Relaxed point defects in Sc4AgCd3 (P4/mmm)

Each is one defect in a periodic cell, named by the atoms that it adds and removes. Nearby atoms may have rearranged, and its site needn't be the most stable one. Unless it was free, the lattice is the bulk crystal's, which may come from another functional.

One Sc vacancy (Ag8Cd24Sc31), relaxed in r2SCAN:
63
Lattice="6.9582 6.9582 0 -6.9582 6.9582 0 0 0 14.1106" pbc="T T T"
Ag -1.769 5.19 0.077
Ag 1.769 5.19 0.077
Ag -1.769 8.727 0.077
Ag 1.769 8.727 0.077
Sc 0 0 1.617
Sc 0 6.958 1.594
Sc 0 3.393 1.689
Sc -3.479 3.479 1.732
Sc 3.479 3.479 1.732
Sc -3.565 6.958 1.689
Sc 3.565 6.958 1.689
Sc 0 10.524 1.689
Cd -1.703 5.255 3.415
Cd 1.703 5.255 3.415
Cd -1.703 8.661 3.415
Cd 1.703 8.661 3.415
Cd -1.602 1.602 3.654
Cd 1.602 1.602 3.654
Cd -5.356 5.356 3.654
Cd 5.356 5.356 3.654
Sc -3.479 3.479 5.248
Sc 3.479 3.479 5.248
Sc 0 3.566 5.258
Sc -3.393 6.958 5.258
Sc 0 6.958 5.258
Sc 3.393 6.958 5.258
Sc 0 10.351 5.258
Cd -1.607 1.607 6.873
Cd 1.607 1.607 6.873
Cd -5.351 5.351 6.873
Cd 5.351 5.351 6.873
Cd -1.706 5.252 7.109
Cd 1.706 5.252 7.109
Cd -1.706 8.664 7.109
Cd 1.706 8.664 7.109
Sc 0 3.394 8.813
Sc -3.479 3.479 8.752
Sc 3.479 3.479 8.752
Sc -3.564 6.958 8.813
Sc 3.564 6.958 8.813
Sc 0 10.522 8.813
Sc 0 0 8.901
Sc 0 6.958 8.901
Cd -1.774 5.184 10.568
Cd 1.774 5.184 10.568
Cd -1.774 8.732 10.568
Cd 1.774 8.732 10.568
Cd -1.775 1.775 10.677
Cd 1.775 1.775 10.677
Cd -5.184 5.184 10.677
Cd 5.184 5.184 10.677
Sc 0 0 12.448
Sc 0 6.958 12.418
Sc -3.479 3.479 12.471
Sc 0 3.532 12.458
Sc 3.479 3.479 12.471
Sc -3.427 6.958 12.458
Sc 3.427 6.958 12.458
Sc 0 10.385 12.458
Ag -1.77 1.77 14.041
Ag 1.77 1.77 14.041
Ag -5.188 5.188 14.041
Ag 5.188 5.188 14.041
